Relaxed crystal structures

CuMg9O10 (C2/m), relaxed in r2SCAN+U+rVV10:
{"group": "C2/m", "cell": {"a": 12.805, "b": 2.985, "c": 9.875, "beta": 101.36}, "sites": [["Cu", "2a", 0, 0, 0], ["Mg", "2d", 0, 0.5, 0.5], ["Mg", "4i", 0.1009, 0, 0.3021], ["Mg", "4i", 0.1995, 0, 0.6004], ["Mg", "4i", 0.3021, 0, 0.8981], ["Mg", "4i", 0.4028, 0, 0.2003], ["O", "4i", 0.0498, 0, 0.6493], ["O", "4i", 0.147, 0, 0.9522], ["O", "4i", 0.2516, 0, 0.2485], ["O", "4i", 0.3491, 0, 0.5488], ["O", "4i", 0.4469, 0, 0.8412]]}

Cu2Mg(PO4)2 (P1), relaxed in r2SCAN+U+rVV10:
{"group": "P1", "cell": {"a": 4.831, "b": 5.229, "c": 6.275, "alpha": 71.51, "beta": 86.7, "gamma": 68.7}, "sites": [["Cu", "1a", 0, 0, 0], ["Cu", "1a", 0.2826, 0.2273, 0.3093], ["Mg", "1a", 0.5637, 0.4718, 0.624], ["P", "1a", 0.6422, 0.5826, 0.0899], ["P", "1a", 0.9224, 0.8686, 0.5394], ["O", "1a", 0.047, 0.0001, 0.3117], ["O", "1a", 0.1294, 0.5621, 0.6541], ["O", "1a", 0.4356, 0.8905, 0.9717], ["O", "1a", 0.5173, 0.4515, 0.3146], ["O", "1a", 0.6114, 0.8689, 0.4885], ["O", "1a", 0.6676, 0.3844, 0.9463], ["O", "1a", 0.8952, 0.0705, 0.6812], ["O", "1a", 0.9526, 0.5811, 0.1418]]}

CuMg2V2O8 (P21/c), relaxed in r2SCAN+U+rVV10:
{"group": "P2_1/c", "cell": {"a": 6.385, "b": 8.104, "c": 6.129, "beta": 116.26}, "sites": [["Cu", "2a", 0, 0, 0], ["Mg", "4e", 0.2702, 0.2494, 0.3831], ["V", "4e", 0.2433, 0.6247, 0.1356], ["O", "4e", 0.0068, 0.2396, 0.0029], ["O", "4e", 0.2278, 0.5025, 0.3568], ["O", "4e", 0.2464, 0.5031, 0.9186], ["O", "4e", 0.5001, 0.2312, 0.2412]]}
